Relaxed surfaces of CaTi2O4 (Cmcm)

Miller indices refer to the conventional cell with roughly a = 3.1 Å, b = 9.8 Å, c = 10.0 Å. A slab's termination, or an adsorbate's site, needn't be the most stable one. Unless it was free, the lattice is the bulk crystal's, which may come from another functional.

A (130) slab with H added as an adsorbate (Ca8HO32Ti16, net moment 1 μB), relaxed in r2SCAN+U with the first 16 atoms held:
57
Lattice="6.832 0 0 0 9.9862 0 0 0 23.3844" pbc="T T F"
O 3.79 7.49 6.173
Ca 6.099 7.494 6.343
O 1.171 6.04 6.663
O 1.176 8.944 6.663
Ti 3.235 5.78 6.92
Ti 3.236 9.204 6.919
O 5.297 5.134 7.089
O 5.302 9.841 7.087
Ti 0.467 0.596 7.347
Ti 0.465 4.401 7.346
O 2.569 1.005 7.462
O 6.688 2.498 7.504
O 2.567 3.993 7.462
Ca 4.328 2.501 7.615
Ca 1.36 7.493 8.58
O 5.896 7.49 8.621
O 3.268 6.094 8.927
O 3.277 8.884 8.916
Ti 5.338 5.659 9.068
Ti 5.346 9.316 9.069
O 0.527 0.029 9.323
O 0.521 4.962 9.319
Ti 2.569 0.695 9.523
Ti 2.566 4.288 9.513
O 4.621 1.061 9.737
O 4.617 3.899 9.662
O 1.967 2.486 9.995
Ca 6.463 2.494 10
O 1.163 7.495 10.873
Ca 3.505 7.498 10.901
O 5.353 6.057 11.203
O 5.364 8.907 11.219
Ti 0.571 5.691 11.367
Ti 0.589 9.283 11.393
O 2.705 9.958 11.546
O 2.609 4.973 11.563
Ti 4.634 4.31 11.812
Ti 4.567 0.589 11.882
O 6.627 1.084 11.961
O 6.702 3.877 11.953
O 4.104 2.443 12.237
Ca 1.794 2.505 12.284
O 3.301 7.437 13.246
Ca 5.637 7.452 13.326
O 0.57 5.981 13.41
O 0.532 8.975 13.424
Ti 2.667 5.586 13.535
O 4.665 0.144 13.682
O 4.666 4.819 13.784
Ti 2.587 9.222 13.835
Ti 6.804 0.815 13.982
Ti 6.737 4.19 13.962
O 1.943 1.073 14.12
O 1.952 3.934 14.208
Ca 3.839 2.486 14.558
O 6.155 2.481 14.699
H 2.581 8.726 15.546

A (130) slab with H added as an adsorbate (Ca8HO32Ti16, net moment 1 μB), relaxed in r2SCAN+U with the first 16 atoms held:
57
Lattice="6.832 0 0 0 9.9862 0 0 0 23.3844" pbc="T T F"
O 3.79 7.49 6.173
Ca 6.099 7.494 6.343
O 1.171 6.04 6.663
O 1.176 8.944 6.663
Ti 3.235 5.78 6.92
Ti 3.236 9.204 6.919
O 5.297 5.134 7.089
O 5.302 9.841 7.087
Ti 0.467 0.596 7.347
Ti 0.465 4.401 7.346
O 2.569 1.005 7.462
O 6.688 2.498 7.504
O 2.567 3.993 7.462
Ca 4.328 2.501 7.615
Ca 1.36 7.493 8.58
O 5.896 7.49 8.621
O 3.269 6.102 8.929
O 3.274 8.882 8.927
Ti 5.336 5.668 9.07
Ti 5.344 9.317 9.071
O 0.53 0.012 9.306
O 0.523 4.984 9.318
Ti 2.567 0.691 9.511
Ti 2.561 4.306 9.515
O 4.617 1.083 9.678
O 4.612 3.92 9.697
O 1.981 2.502 9.971
Ca 6.476 2.493 9.976
O 1.179 7.496 10.885
Ca 3.502 7.498 10.909
O 5.339 6.092 11.219
O 5.344 8.9 11.224
Ti 0.551 5.736 11.378
Ti 0.562 9.3 11.407
O 2.623 0.005 11.585
O 2.624 5.012 11.593
Ti 4.65 0.673 11.82
Ti 4.635 4.333 11.826
O 6.709 1.088 11.864
O 6.685 3.929 11.905
Ca 1.856 2.457 12.237
O 4.118 2.515 12.291
H 0.245 2.515 13.35
Ca 5.624 7.533 13.333
O 0.5 5.965 13.445
O 3.227 7.481 13.411
Ti 2.537 5.628 13.545
O 0.519 9.048 13.464
Ti 2.6 9.423 13.567
O 4.695 0.175 13.814
O 4.745 4.797 13.802
Ti 6.663 4.029 13.914
Ti 6.651 0.952 13.985
O 1.986 1.077 14.242
O 1.851 3.968 14.242
Ca 3.788 2.515 14.624
O 6.025 2.596 15.053

A (130) slab with H added as an adsorbate (Ca8HO32Ti16, net moment 1 μB), relaxed in r2SCAN+U with the first 16 atoms held:
57
Lattice="6.832 0 0 0 9.9862 0 0 0 23.3844" pbc="T T F"
O 3.79 7.49 6.173
Ca 6.099 7.494 6.343
O 1.171 6.04 6.663
O 1.176 8.944 6.663
Ti 3.235 5.78 6.92
Ti 3.236 9.204 6.919
O 5.297 5.134 7.089
O 5.302 9.841 7.087
Ti 0.467 0.596 7.347
Ti 0.465 4.401 7.346
O 2.569 1.005 7.462
O 6.688 2.498 7.504
O 2.567 3.993 7.462
Ca 4.328 2.501 7.615
Ca 1.36 7.493 8.58
O 5.896 7.49 8.621
O 3.263 6.101 8.926
O 3.285 8.885 8.918
Ti 5.348 9.315 9.048
Ti 5.33 5.661 9.075
O 0.535 0.008 9.322
O 0.513 4.962 9.323
Ti 2.574 0.712 9.509
Ti 2.557 4.295 9.526
O 4.63 1.082 9.664
O 4.607 3.912 9.678
O 1.974 2.493 10.013
Ca 6.472 2.52 9.99
O 1.128 7.518 10.859
Ca 3.487 7.481 10.909
O 5.33 6.076 11.215
O 5.412 8.905 11.183
Ti 0.544 5.719 11.384
Ti 0.496 9.301 11.408
O 2.553 9.919 11.523
O 2.6 5.051 11.557
Ti 4.622 0.702 11.804
Ti 4.608 4.328 11.828
O 6.69 1.082 11.884
O 6.68 3.893 11.956
Ca 1.715 2.445 12.337
O 4.033 2.49 12.272
O 0.537 8.922 13.219
O 0.55 5.985 13.438
O 3.26 7.47 13.352
Ti 2.644 5.571 13.544
Ca 5.594 7.424 13.471
Ti 2.673 9.388 13.519
O 4.627 0.099 13.731
O 4.662 4.887 13.799
Ti 6.708 4.186 13.969
Ti 6.643 0.654 14.198
O 1.957 0.993 14.183
O 1.945 3.92 14.205
Ca 3.824 2.444 14.571
O 6.137 2.469 14.645
H 6.582 9.607 15.667

A (130) slab with H added as an adsorbate (Ca8HO32Ti16, net moment 1 μB), relaxed in r2SCAN+U with the first 16 atoms held:
57
Lattice="6.832 0 0 0 9.9862 0 0 0 23.3844" pbc="T T F"
O 3.79 7.49 6.173
Ca 6.099 7.494 6.343
O 1.171 6.04 6.663
O 1.176 8.944 6.663
Ti 3.235 5.78 6.92
Ti 3.236 9.204 6.919
O 5.297 5.134 7.089
O 5.302 9.841 7.087
Ti 0.467 0.596 7.347
Ti 0.465 4.401 7.346
O 2.569 1.005 7.462
O 6.688 2.498 7.504
O 2.567 3.993 7.462
Ca 4.328 2.501 7.615
Ca 1.36 7.493 8.58
O 5.896 7.49 8.621
O 3.27 6.098 8.927
O 3.273 8.886 8.927
Ti 5.337 5.664 9.071
Ti 5.339 9.316 9.067
O 0.527 0.027 9.308
O 0.522 4.964 9.321
Ti 2.569 0.702 9.521
Ti 2.567 4.292 9.521
O 4.621 1.086 9.683
O 4.618 3.911 9.682
O 1.979 2.496 10.015
Ca 6.479 2.501 9.99
O 1.164 7.493 10.872
Ca 3.501 7.495 10.898
O 5.347 6.075 11.219
O 5.347 8.91 11.21
Ti 0.572 5.707 11.363
Ti 0.561 9.307 11.359
O 2.618 5.03 11.568
O 2.632 9.955 11.581
Ti 4.659 0.689 11.807
Ti 4.631 4.318 11.819
O 6.708 1.094 11.946
O 6.7 3.894 11.95
Ca 1.748 2.474 12.32
O 4.056 2.491 12.286
Ca 5.637 7.471 13.318
O 0.576 5.99 13.425
O 3.275 7.494 13.387
O 0.561 8.955 13.382
Ti 2.677 5.576 13.545
Ti 2.602 9.365 13.539
O 4.749 0.148 13.812
O 4.678 4.844 13.809
Ti 6.741 4.218 13.951
Ti 6.654 0.647 14.135
O 1.879 1.016 14.205
O 1.974 3.937 14.218
O 6.213 2.442 14.582
Ca 3.876 2.495 14.555
H 6.565 9.891 15.71

A (130) slab with H added as an adsorbate (Ca8HO32Ti16, net moment 1 μB), relaxed in r2SCAN+U with the first 16 atoms held:
57
Lattice="6.832 0 0 0 9.9862 0 0 0 23.3844" pbc="T T F"
O 3.79 7.49 6.173
Ca 6.099 7.494 6.343
O 1.171 6.04 6.663
O 1.176 8.944 6.663
Ti 3.235 5.78 6.92
Ti 3.236 9.204 6.919
O 5.297 5.134 7.089
O 5.302 9.841 7.087
Ti 0.467 0.596 7.347
Ti 0.465 4.401 7.346
O 2.569 1.005 7.462
O 6.688 2.498 7.504
O 2.567 3.993 7.462
Ca 4.328 2.501 7.615
Ca 1.36 7.493 8.58
O 5.896 7.49 8.621
O 3.267 6.098 8.927
O 3.276 8.884 8.919
Ti 5.334 5.664 9.069
Ti 5.346 9.314 9.068
O 0.525 0.03 9.324
O 0.519 4.962 9.321
Ti 2.57 0.691 9.536
Ti 2.565 4.295 9.515
O 4.627 1.081 9.689
O 4.616 3.909 9.677
O 1.976 2.494 9.998
Ca 6.47 2.499 9.997
O 1.155 7.491 10.871
Ca 3.494 7.516 10.9
O 5.343 6.074 11.211
O 5.369 8.908 11.22
Ti 0.561 5.701 11.363
Ti 0.599 9.294 11.371
O 2.63 9.942 11.548
O 2.604 5.001 11.571
Ti 4.598 0.655 11.799
Ti 4.626 4.326 11.817
O 6.696 1.098 11.978
O 6.696 3.891 11.958
Ca 1.789 2.518 12.284
O 4.087 2.484 12.281
O 3.263 7.502 13.273
Ca 5.635 7.513 13.286
O 0.547 6.003 13.418
O 0.657 8.994 13.444
Ti 2.648 5.617 13.535
O 4.574 0.036 13.793
O 4.652 4.843 13.802
Ti 2.715 9.366 13.763
Ti 6.777 0.79 13.966
Ti 6.726 4.217 13.959
O 1.975 1.088 14.141
O 1.946 3.966 14.219
Ca 3.848 2.563 14.562
O 6.166 2.473 14.68
H 2.671 8.892 15.432

A (130) slab with OH added as an adsorbate (Ca8HO33Ti16, net moment 1 μB), relaxed in r2SCAN+U with the first 16 atoms held:
58
Lattice="6.832 0 0 0 9.9862 0 0 0 23.3844" pbc="T T F"
O 3.79 7.49 6.173
Ca 6.099 7.494 6.343
O 1.171 6.04 6.663
O 1.176 8.944 6.663
Ti 3.235 5.78 6.92
Ti 3.236 9.204 6.919
O 5.297 5.134 7.089
O 5.302 9.841 7.087
Ti 0.467 0.596 7.347
Ti 0.465 4.401 7.346
O 2.569 1.005 7.462
O 6.688 2.498 7.504
O 2.567 3.993 7.462
Ca 4.328 2.501 7.615
Ca 1.36 7.493 8.58
O 5.896 7.49 8.621
O 3.271 6.097 8.926
O 3.271 8.887 8.927
Ti 5.338 5.663 9.07
Ti 5.337 9.315 9.066
O 0.522 0.037 9.313
O 0.524 4.965 9.317
Ti 2.568 0.705 9.522
Ti 2.567 4.29 9.523
O 4.621 1.086 9.684
O 4.62 3.909 9.68
O 1.976 2.495 10.026
Ca 6.48 2.497 9.995
O 1.166 7.495 10.869
Ca 3.502 7.488 10.894
O 5.351 6.073 11.216
O 5.344 8.908 11.206
Ti 0.578 5.704 11.357
Ti 0.558 9.305 11.359
O 2.625 5.038 11.562
O 2.626 9.96 11.58
Ti 4.655 0.685 11.802
Ti 4.634 4.314 11.814
O 6.704 3.892 11.937
O 6.703 1.081 11.99
Ca 1.736 2.45 12.342
O 4.052 2.488 12.283
Ca 5.637 7.447 13.31
O 0.587 5.989 13.416
O 3.279 7.49 13.384
O 0.557 8.946 13.369
Ti 2.679 5.574 13.54
Ti 2.602 9.359 13.534
O 4.754 0.135 13.811
O 4.684 4.849 13.803
Ti 6.744 4.213 13.941
Ti 6.622 0.601 14.171
O 1.908 0.991 14.241
O 1.982 3.932 14.219
O 6.227 2.447 14.521
Ca 3.886 2.499 14.545
O 6.539 9.895 15.907
H 0.493 0.036 16.446

A (130) slab with OH added as an adsorbate (Ca8HO33Ti16, net moment 1 μB), relaxed in r2SCAN+U with the first 16 atoms held:
58
Lattice="6.832 0 0 0 9.9862 0 0 0 23.3844" pbc="T T F"
O 3.79 7.49 6.173
Ca 6.099 7.494 6.343
O 1.171 6.04 6.663
O 1.176 8.944 6.663
Ti 3.235 5.78 6.92
Ti 3.236 9.204 6.919
O 5.297 5.134 7.089
O 5.302 9.841 7.087
Ti 0.467 0.596 7.347
Ti 0.465 4.401 7.346
O 2.569 1.005 7.462
O 6.688 2.498 7.504
O 2.567 3.993 7.462
Ca 4.328 2.501 7.615
Ca 1.36 7.493 8.58
O 5.896 7.49 8.621
O 3.267 6.099 8.925
O 3.275 8.886 8.925
Ti 5.335 5.665 9.067
Ti 5.348 9.316 9.068
O 0.528 0.03 9.323
O 0.52 4.962 9.32
Ti 2.572 0.691 9.541
Ti 2.567 4.294 9.516
O 4.624 1.084 9.679
O 4.618 3.911 9.675
O 1.977 2.493 10.001
Ca 6.471 2.501 9.995
O 1.158 7.493 10.867
Ca 3.496 7.521 10.899
O 5.348 6.078 11.206
O 5.373 8.911 11.212
Ti 0.567 5.703 11.358
Ti 0.601 9.296 11.37
O 2.608 5.006 11.568
O 2.627 9.947 11.599
Ti 4.603 0.663 11.795
Ti 4.628 4.333 11.811
O 6.699 1.106 11.968
O 6.7 3.894 11.957
Ca 1.79 2.509 12.289
O 4.087 2.495 12.273
O 3.271 7.505 13.253
Ca 5.635 7.514 13.273
O 0.551 6.009 13.413
O 0.643 9.003 13.43
Ti 2.65 5.623 13.532
O 4.581 0.063 13.769
O 4.654 4.846 13.798
Ti 2.707 9.352 13.813
Ti 6.752 0.795 13.951
Ti 6.729 4.224 13.955
O 1.97 1.081 14.177
O 1.949 3.971 14.216
Ca 3.859 2.582 14.542
O 6.17 2.482 14.685
O 2.694 8.764 15.591
H 2.392 9.414 16.23

A (130) slab with OH added as an adsorbate (Ca8HO33Ti16, net moment 1 μB), relaxed in r2SCAN+U with the first 16 atoms held:
58
Lattice="6.832 0 0 0 9.9862 0 0 0 23.3844" pbc="T T F"
O 3.79 7.49 6.173
Ca 6.099 7.494 6.343
O 1.171 6.04 6.663
O 1.176 8.944 6.663
Ti 3.235 5.78 6.92
Ti 3.236 9.204 6.919
O 5.297 5.134 7.089
O 5.302 9.841 7.087
Ti 0.467 0.596 7.347
Ti 0.465 4.401 7.346
O 2.569 1.005 7.462
O 6.688 2.498 7.504
O 2.567 3.993 7.462
Ca 4.328 2.501 7.615
Ca 1.36 7.493 8.58
O 5.896 7.49 8.621
O 3.278 6.086 8.913
O 3.28 8.895 8.915
Ti 5.36 5.644 9.064
Ti 5.355 9.326 9.066
O 0.538 0.032 9.322
O 0.537 4.955 9.323
Ti 2.582 0.701 9.535
Ti 2.581 4.293 9.538
O 4.625 1.067 9.742
O 4.623 3.901 9.671
O 1.975 2.484 10.016
Ca 6.464 2.506 10.022
Ca 3.544 7.465 10.809
O 1.177 7.498 10.868
O 5.397 6.047 11.187
O 5.385 8.921 11.19
Ti 0.621 5.675 11.372
Ti 0.59 9.286 11.355
O 2.636 4.979 11.591
O 2.707 9.979 11.604
Ti 4.637 4.344 11.837
Ti 4.579 0.585 11.911
O 6.652 1.083 11.982
O 6.724 3.878 11.971
O 4.13 2.434 12.266
Ca 1.826 2.518 12.305
O 3.416 7.475 13.005
Ca 5.659 7.459 13.223
O 0.56 5.995 13.42
O 0.574 8.953 13.4
O 4.686 0.079 13.685
Ti 2.61 5.771 13.727
O 4.674 4.803 13.812
Ti 2.562 9.058 13.777
Ti 0.023 0.821 13.988
Ti 6.759 4.19 13.97
O 1.972 0.959 14.236
O 1.959 3.975 14.227
Ca 3.866 2.565 14.556
O 6.18 2.459 14.717
O 2.409 7.435 15.18
H 1.609 7.416 15.713

A (130) slab with OH added as an adsorbate (Ca8HO33Ti16, net moment 1 μB), relaxed in r2SCAN+U with the first 16 atoms held:
58
Lattice="6.832 0 0 0 9.9862 0 0 0 23.3844" pbc="T T F"
O 3.79 7.49 6.173
Ca 6.099 7.494 6.343
O 1.171 6.04 6.663
O 1.176 8.944 6.663
Ti 3.235 5.78 6.92
Ti 3.236 9.204 6.919
O 5.297 5.134 7.089
O 5.302 9.841 7.087
Ti 0.467 0.596 7.347
Ti 0.465 4.401 7.346
O 2.569 1.005 7.462
O 6.688 2.498 7.504
O 2.567 3.993 7.462
Ca 4.328 2.501 7.615
Ca 1.36 7.493 8.58
O 5.896 7.49 8.621
O 3.268 6.096 8.928
O 3.269 8.894 8.934
Ti 5.336 5.653 9.072
Ti 5.334 9.312 9.058
O 0.524 0.033 9.297
O 0.515 4.954 9.331
Ti 2.569 0.711 9.509
Ti 2.56 4.297 9.531
O 4.627 1.101 9.667
O 4.606 3.905 9.679
O 1.976 2.489 10.032
Ca 6.478 2.52 9.992
O 1.18 7.488 10.854
Ca 3.536 7.453 10.923
O 5.336 6.047 11.196
O 5.332 8.925 11.168
Ti 0.522 9.277 11.322
Ti 0.536 5.736 11.403
O 2.605 5.052 11.588
O 2.624 9.956 11.585
Ti 4.657 0.699 11.782
Ti 4.613 4.33 11.831
O 6.698 1.075 11.951
O 6.686 3.894 11.97
Ca 1.711 2.462 12.349
O 4.036 2.48 12.272
O 0.715 8.927 13.286
O 3.247 7.524 13.436
Ti 2.644 9.42 13.415
O 0.522 5.998 13.476
Ti 2.636 5.589 13.567
O 4.572 0.049 13.712
Ca 5.667 7.613 13.725
O 4.625 4.806 13.834
Ti 6.698 4.191 13.971
Ti 6.607 0.599 14.148
O 2.004 0.943 14.249
O 1.933 3.929 14.22
O 6.17 2.423 14.624
Ca 3.851 2.512 14.555
O 6.255 9.177 15.559
H 0.211 8.922 16.046

A (130) slab with OH added as an adsorbate (Ca8HO33Ti16, net moment 1 μB), relaxed in r2SCAN+U with the first 16 atoms held:
58
Lattice="6.832 0 0 0 9.9862 0 0 0 23.3844" pbc="T T F"
O 3.79 7.49 6.173
Ca 6.099 7.494 6.343
O 1.171 6.04 6.663
O 1.176 8.944 6.663
Ti 3.235 5.78 6.92
Ti 3.236 9.204 6.919
O 5.297 5.134 7.089
O 5.302 9.841 7.087
Ti 0.467 0.596 7.347
Ti 0.465 4.401 7.346
O 2.569 1.005 7.462
O 6.688 2.498 7.504
O 2.567 3.993 7.462
Ca 4.328 2.501 7.615
Ca 1.36 7.493 8.58
O 5.896 7.49 8.621
O 3.281 6.098 8.925
O 3.264 8.885 8.927
Ti 5.347 5.665 9.049
Ti 5.329 9.329 9.062
O 0.519 0.034 9.295
O 0.521 4.983 9.358
Ti 2.56 0.704 9.519
Ti 2.562 4.292 9.522
O 4.612 1.106 9.648
O 4.618 3.922 9.694
O 1.969 2.506 10.024
Ca 6.471 2.49 9.997
O 1.141 7.45 10.863
Ca 3.526 7.507 10.936
O 5.407 6.063 11.186
O 5.327 8.933 11.158
Ti 0.463 5.782 11.44
Ti 0.528 9.317 11.358
O 2.549 5.077 11.556
O 2.604 9.949 11.559
Ti 4.633 0.671 11.794
Ti 4.589 4.292 11.819
O 6.691 1.101 11.941
O 6.671 3.91 11.961
Ca 1.709 2.414 12.338
O 4.017 2.515 12.273
O 0.515 6.057 13.283
O 0.598 8.959 13.305
O 3.295 7.46 13.425
Ti 2.721 5.589 13.517
Ti 2.629 9.4 13.541
O 4.64 0.114 13.741
O 4.636 4.808 13.811
Ca 5.639 7.721 13.843
Ti 6.723 4.152 13.975
Ti 6.64 0.609 14.184
O 1.873 3.992 14.21
O 1.978 1.017 14.27
Ca 3.85 2.443 14.558
O 6.152 2.475 14.656
O 6.256 9.226 15.662
H 0.159 9.021 16.247

A (130) slab with OH added as an adsorbate (Ca8HO33Ti16, net moment 1 μB), relaxed in r2SCAN+U with the first 16 atoms held:
58
Lattice="6.832 0 0 0 9.9862 0 0 0 23.3844" pbc="T T F"
O 3.79 7.49 6.173
Ca 6.099 7.494 6.343
O 1.171 6.04 6.663
O 1.176 8.944 6.663
Ti 3.235 5.78 6.92
Ti 3.236 9.204 6.919
O 5.297 5.134 7.089
O 5.302 9.841 7.087
Ti 0.467 0.596 7.347
Ti 0.465 4.401 7.346
O 2.569 1.005 7.462
O 6.688 2.498 7.504
O 2.567 3.993 7.462
Ca 4.328 2.501 7.615
Ca 1.36 7.493 8.58
O 5.896 7.49 8.621
O 3.269 6.09 8.936
O 3.27 8.889 8.925
Ti 5.335 5.67 9.066
Ti 5.337 9.33 9.061
O 0.524 0.047 9.295
O 0.518 4.966 9.33
Ti 2.569 0.704 9.52
Ti 2.558 4.296 9.525
O 4.618 1.107 9.645
O 4.616 3.908 9.71
O 1.982 2.513 10.034
Ca 6.485 2.484 9.99
O 1.183 7.481 10.855
Ca 3.539 7.524 10.927
O 5.326 6.051 11.191
O 5.339 8.937 11.159
Ti 0.508 5.775 11.376
Ti 0.542 9.313 11.353
O 2.621 5.063 11.609
O 2.619 9.962 11.568
Ti 4.645 0.679 11.791
Ti 4.633 4.312 11.816
O 6.703 1.1 11.939
O 6.674 3.911 11.97
O 4.043 2.529 12.278
Ca 1.722 2.39 12.351
O 0.602 8.944 13.297
O 3.252 7.399 13.445
Ti 2.707 5.533 13.454
O 0.626 6 13.452
Ti 2.628 9.374 13.547
O 4.635 0.116 13.733
O 4.584 4.892 13.792
Ca 5.671 7.653 13.797
Ti 6.742 4.198 13.969
Ti 6.638 0.595 14.174
O 1.973 3.958 14.205
O 1.985 0.988 14.278
Ca 3.869 2.393 14.558
O 6.191 2.499 14.624
O 6.252 9.211 15.634
H 0.183 8.98 16.171

A (130) slab with OH added as an adsorbate (Ca8HO33Ti16, net moment 1 μB), relaxed in r2SCAN+U with the first 16 atoms held:
58
Lattice="6.832 0 0 0 9.9862 0 0 0 23.3844" pbc="T T F"
O 3.79 7.49 6.173
Ca 6.099 7.494 6.343
O 1.171 6.04 6.663
O 1.176 8.944 6.663
Ti 3.235 5.78 6.92
Ti 3.236 9.204 6.919
O 5.297 5.134 7.089
O 5.302 9.841 7.087
Ti 0.467 0.596 7.347
Ti 0.465 4.401 7.346
O 2.569 1.005 7.462
O 6.688 2.498 7.504
O 2.567 3.993 7.462
Ca 4.328 2.501 7.615
Ca 1.36 7.493 8.58
O 5.896 7.49 8.621
O 3.261 6.101 8.929
O 3.284 8.888 8.919
Ti 5.342 9.313 9.038
Ti 5.325 5.653 9.073
O 0.531 0.009 9.326
O 0.507 4.961 9.329
Ti 2.576 0.717 9.511
Ti 2.55 4.299 9.532
O 4.63 1.089 9.654
O 4.597 3.904 9.674
O 1.966 2.494 10.023
Ca 6.467 2.531 9.997
O 1.14 7.518 10.852
Ca 3.515 7.472 10.941
O 5.407 8.918 11.148
O 5.321 6.049 11.184
Ti 0.52 5.74 11.408
Ti 0.467 9.282 11.36
O 2.557 9.928 11.52
O 2.59 5.064 11.575
Ti 4.607 0.713 11.783
Ti 4.601 4.339 11.832
O 6.68 1.083 11.914
O 6.675 3.9 11.968
Ca 1.699 2.433 12.348
O 4.016 2.484 12.264
O 0.571 8.919 13.158
O 3.285 7.464 13.417
O 0.518 5.999 13.475
Ti 2.667 9.381 13.5
Ti 2.638 5.572 13.559
O 4.63 0.081 13.697
O 4.622 4.802 13.831
Ca 5.644 7.578 13.814
Ti 6.696 4.183 13.973
Ti 6.614 0.62 14.16
O 1.92 3.917 14.216
O 1.94 0.949 14.251
O 6.147 2.437 14.634
Ca 3.828 2.476 14.551
O 6.307 9.169 15.563
H 0.224 8.998 16.141

A (130) slab with OH added as an adsorbate (Ca8HO33Ti16, net moment 1 μB), relaxed in r2SCAN+U with the first 16 atoms held:
58
Lattice="6.832 0 0 0 9.9862 0 0 0 23.3844" pbc="T T F"
O 3.79 7.49 6.173
Ca 6.099 7.494 6.343
O 1.171 6.04 6.663
O 1.176 8.944 6.663
Ti 3.235 5.78 6.92
Ti 3.236 9.204 6.919
O 5.297 5.134 7.089
O 5.302 9.841 7.087
Ti 0.467 0.596 7.347
Ti 0.465 4.401 7.346
O 2.569 1.005 7.462
O 6.688 2.498 7.504
O 2.567 3.993 7.462
Ca 4.328 2.501 7.615
Ca 1.36 7.493 8.58
O 5.896 7.49 8.621
O 3.271 6.096 8.925
O 3.271 8.887 8.926
Ti 5.338 5.662 9.069
Ti 5.338 9.315 9.067
O 0.522 0.038 9.313
O 0.523 4.963 9.317
Ti 2.569 0.705 9.523
Ti 2.567 4.289 9.523
O 4.621 1.085 9.688
O 4.619 3.908 9.68
O 1.977 2.495 10.026
Ca 6.481 2.497 9.997
O 1.165 7.494 10.866
Ca 3.501 7.49 10.895
O 5.349 6.072 11.216
O 5.346 8.908 11.207
Ti 0.576 5.705 11.356
Ti 0.559 9.305 11.36
O 2.623 5.036 11.562
O 2.628 9.956 11.577
Ti 4.656 0.684 11.807
Ti 4.633 4.315 11.814
O 6.704 3.893 11.937
O 6.705 1.083 11.991
Ca 1.738 2.452 12.342
O 4.054 2.485 12.284
Ca 5.637 7.459 13.31
O 0.581 5.991 13.414
O 3.279 7.486 13.382
O 0.564 8.946 13.368
Ti 2.676 5.579 13.538
Ti 2.604 9.362 13.535
O 4.763 0.114 13.807
O 4.678 4.84 13.805
Ti 6.743 4.218 13.94
Ti 6.621 0.605 14.166
O 1.92 0.997 14.234
O 1.978 3.938 14.22
O 6.224 2.447 14.526
Ca 3.885 2.519 14.547
O 6.561 9.911 15.908
H 0.473 0.162 16.466

A (130) slab with OH added as an adsorbate (Ca8HO33Ti16, net moment 1 μB), relaxed in r2SCAN+U with the first 16 atoms held:
58
Lattice="6.832 0 0 0 9.9862 0 0 0 23.3844" pbc="T T F"
O 3.79 7.49 6.173
Ca 6.099 7.494 6.343
O 1.171 6.04 6.663
O 1.176 8.944 6.663
Ti 3.235 5.78 6.92
Ti 3.236 9.204 6.919
O 5.297 5.134 7.089
O 5.302 9.841 7.087
Ti 0.467 0.596 7.347
Ti 0.465 4.401 7.346
O 2.569 1.005 7.462
O 6.688 2.498 7.504
O 2.567 3.993 7.462
Ca 4.328 2.501 7.615
Ca 1.36 7.493 8.58
O 5.896 7.49 8.621
O 3.261 6.1 8.929
O 3.285 8.887 8.918
Ti 5.342 9.312 9.038
Ti 5.326 5.654 9.074
O 0.531 0.008 9.327
O 0.508 4.96 9.33
Ti 2.578 0.717 9.511
Ti 2.55 4.3 9.532
O 4.631 1.089 9.652
O 4.598 3.904 9.675
O 1.967 2.494 10.022
Ca 6.467 2.53 9.998
O 1.139 7.518 10.852
Ca 3.515 7.471 10.942
O 5.322 6.049 11.185
O 5.407 8.918 11.151
Ti 0.521 5.74 11.409
Ti 0.466 9.281 11.359
O 2.559 9.929 11.518
O 2.591 5.064 11.575
Ti 4.606 0.715 11.782
Ti 4.602 4.341 11.832
O 6.682 1.081 11.919
O 6.676 3.9 11.968
Ca 1.701 2.434 12.347
O 4.017 2.486 12.264
O 0.576 8.916 13.152
O 3.285 7.464 13.421
O 0.519 5.999 13.477
Ti 2.67 9.382 13.502
Ti 2.64 5.571 13.561
O 4.63 0.081 13.701
O 4.624 4.8 13.832
Ca 5.642 7.578 13.817
Ti 6.698 4.182 13.973
Ti 6.609 0.619 14.155
O 1.946 0.952 14.242
O 1.922 3.917 14.216
O 6.151 2.434 14.638
Ca 3.829 2.475 14.55
O 6.32 9.149 15.553
H 0.263 8.935 16.081
